Relaxed structures from a DFT study of cleavage through a sheet of Nb on Co sites in the (0001) plane of Co (P63/mmc); 4.78 Nb per nm² or 1 per 4 primitive cells of the plane, neutral cell, cut between atomic planes 1.98 Å apart

They can include metastable forms, forms that only their symmetry keeps from distorting, and reference structures, such as a clean host or a free molecule. Many lattices were held, and may come from another functional. Learned potentials proposed many of the starting structures, and made any amorphous part.

A slab (31 Co and 1 Nb atoms, net moment 47 μB), relaxed in PBEsol with the first 8 atoms held:
32
Lattice="4.9146 0 0 2.4573 4.2562 0 0 0 26.4" pbc="T T F"
Co 1.228 0.709 12.203
Co 3.686 0.709 12.203
Co 2.457 2.838 12.203
Co 4.914 2.838 12.203
Co 2.457 1.419 14.188
Co 4.914 1.419 14.188
Co 3.686 3.547 14.188
Co 6.143 3.547 14.188
Co 2.457 1.419 6.295
Co 4.914 1.419 6.295
Co 3.686 3.547 6.295
Co 6.143 3.547 6.295
Co 1.228 0.709 8.222
Co 3.686 0.709 8.222
Co 2.457 2.838 8.222
Co 4.914 2.838 8.222
Co 2.458 1.418 10.236
Co 4.913 1.418 10.236
Co 3.686 3.547 10.232
Co 6.143 3.548 10.236
Co 1.228 0.71 16.161
Co 3.686 0.709 16.162
Co 2.457 2.837 16.161
Co 4.915 2.837 16.161
Co 2.455 1.42 18.144
Co 4.916 1.42 18.144
Co 6.143 3.545 18.144
Co 3.686 3.547 18.167
Co 1.228 0.702 20.092
Co 2.464 2.841 20.092
Co 4.907 2.841 20.092
Nb 3.686 0.709 20.375

A periodic cell of the crystal with a sheet of the guest (Co31Nb, net moment 45.6 μB), relaxed in PBEsol with its height free:
{"group": "P-6m2", "cell": {"a": 4.915, "c": 16.025}, "sites": [["Co", "1c", "1/3", "2/3", 0], ["Co", "2h", "1/3", "2/3", 0.2488], ["Co", "2i", "2/3", "1/3", 0.1239], ["Co", "2i", "2/3", "1/3", 0.3765], ["Co", "3j", 0.3328, 0.1664, 0], ["Co", "3k", 0.3319, 0.1659, 0.5], ["Co", "6n", 0.1635, 0.3269, 0.3697], ["Co", "6n", 0.1665, 0.3329, 0.1238], ["Co", "6n", 0.3353, 0.1676, 0.2473], ["Nb", "1d", "1/3", "2/3", 0.5]]}
